Relaxed structures: P63/mmc Os(0001) on Fddd TiSi2(010)

3 cells of Os(0001) on 1 of TiSi2(010), with [01-10] along [100]; the film is strained by +3.9% and +1.1% in the plane and −1.0% along its normal. The learned potential PET-MAD placed the film on the substrate, for up to three pairs of terminations. DFT then relaxed up to 6 Å on each side of the interface, with the rest of the substrate held and the rest of the film rigid, and the same atoms of each slab alone.

The interface (Os18Si12Ti6), relaxed in r2SCAN+rVV10:
36
Lattice="4.7772 0 0 2.3886 4.2541 0 0 0 38.4" pbc="T T F"
Si 3.573 2.115 7.448
Ti 2.394 4.252 7.982
Si 5.971 2.13 8.724
Si 2.391 0 9.128
Ti 3.581 2.128 10.056
Si 4.777 0.001 10.739
Si 5.968 2.126 11.296
Ti 2.389 0.001 12.029
Si 3.583 2.127 12.753
Si 0 0 13.375
Ti 5.969 2.128 14.134
Si 2.387 0.003 14.811
Si 3.58 2.131 15.398
Ti 4.775 0.003 16.139
Si 5.968 2.126 16.837
Si 4.813 4.249 17.572
Ti 3.57 2.141 18.158
Si 0.118 0.076 18.663
Os 2.329 0.037 20.28
Os 4.71 1.513 20.514
Os 2.325 2.866 20.508
Os 0.753 0.043 22.538
Os 3.102 1.446 22.558
Os 5.494 2.914 22.554
Os 4.718 1.469 24.647
Os 2.331 2.887 24.648
Os 2.327 0.052 24.66
Os 0.735 0.054 26.805
Os 3.124 1.472 26.805
Os 5.513 2.89 26.805
Os 2.334 0.055 28.96
Os 4.723 1.473 28.96
Os 2.334 2.891 28.96
Os 0.726 0.055 31.015
Os 3.115 1.473 31.015
Os 5.503 2.891 31.015

The strained slab of P63/mmc Os(0001) alone (Os18), relaxed in r2SCAN+rVV10:
18
Lattice="4.7772 0 0 2.3886 4.2541 0 0 0 24" pbc="T T F"
Os 2.304 0.063 6.753
Os 4.692 1.481 6.753
Os 2.304 2.899 6.753
Os 0.7 0.061 8.787
Os 3.089 1.479 8.787
Os 5.478 2.897 8.787
Os 2.3 0.06 10.912
Os 4.689 1.478 10.912
Os 2.3 2.896 10.912
Os 0.711 0.057 13.065
Os 3.099 1.475 13.065
Os 5.488 2.893 13.065
Os 2.309 0.058 15.22
Os 4.698 1.476 15.22
Os 2.309 2.894 15.22
Os 0.702 0.058 17.275
Os 3.09 1.476 17.275
Os 5.479 2.894 17.275
